Relaxed structures: K2PdH3Cl

In K2PdH3Cl, a fraction x of the Cl atoms was replaced by Br. Every composition used one cell of 14 atoms with 2 of these sites, and the atoms and the lattice relaxed.

K2PdH3Cl (Amm2), relaxed in PBEsol (GPAW):
{"group": "Amm2", "cell": {"a": 3.837, "b": 8.982, "c": 7.391}, "sites": [["Cl", "2b", 0.5, 0, 0.4098], ["H", "2b", 0.5, 0, 0.9497], ["H", "4e", 0.5, 0.1826, 0.7525], ["K", "4d", 0, 0.2373, 0.0102], ["Pd", "2b", 0.5, 0, 0.7389]]}

K4Pd2H6BrCl (Imm2), relaxed in PBEsol (GPAW):
{"group": "Imm2", "cell": {"a": 7.69, "b": 9.116, "c": 7.256}, "sites": [["Br", "2a", 0, 0, 0.8773], ["Cl", "2b", 0, 0.5, 0.3382], ["H", "2a", 0, 0, 0.308], ["H", "2b", 0, 0.5, 0.7886], ["H", "4d", 0, 0.1798, 0.5063], ["H", "4d", 0, 0.3203, 0.9887], ["K", "8e", 0.2441, 0.2299, 0.2312], ["Pd", "2a", 0, 0, 0.5223], ["Pd", "2b", 0, 0.5, 0.0033]]}

K4Pd2H6BrCl (Imm2), relaxed in r2SCAN (VASP):
{"group": "Imm2", "cell": {"a": 7.767, "b": 9.265, "c": 7.393}, "sites": [["Br", "2a", 0, 0, 0.8753], ["Cl", "2b", 0, 0.5, 0.3343], ["H", "2a", 0, 0, 0.3111], ["H", "2b", 0, 0.5, 0.7901], ["H", "4d", 0, 0.1772, 0.5074], ["H", "4d", 0, 0.3231, 0.9886], ["K", "8e", 0.2438, 0.2304, 0.2318], ["Pd", "2a", 0, 0, 0.5214], ["Pd", "2b", 0, 0.5, 0.001]]}

K2PdH3Br (Amm2), relaxed in HSE06 (VASP):
{"group": "Amm2", "cell": {"a": 3.96, "b": 9.45, "c": 7.448}, "sites": [["Br", "2b", 0.5, 0, 0.39], ["H", "2b", 0.5, 0, 0.9465], ["H", "4e", 0.5, 0.1737, 0.7525], ["K", "4d", 0, 0.2264, 0.0221], ["Pd", "2b", 0.5, 0, 0.7379]]}

K2PdH3Br (Amm2), relaxed in PBEsol (GPAW):
{"group": "Amm2", "cell": {"a": 3.863, "b": 9.233, "c": 7.173}, "sites": [["Br", "2b", 0.5, 0, 0.3776], ["H", "2b", 0.5, 0, 0.9525], ["H", "4e", 0.5, 0.1774, 0.7522], ["K", "4d", 0, 0.2223, 0.0268], ["Pd", "2b", 0.5, 0, 0.7356]]}

K2PdH3Br (Amm2), relaxed in r2SCAN (VASP):
{"group": "Amm2", "cell": {"a": 3.903, "b": 9.38, "c": 7.31}, "sites": [["Br", "2b", 0.5, 0, 0.3807], ["H", "2b", 0.5, 0, 0.9498], ["H", "4e", 0.5, 0.1748, 0.7515], ["K", "4d", 0, 0.2224, 0.0266], ["Pd", "2b", 0.5, 0, 0.7371]]}
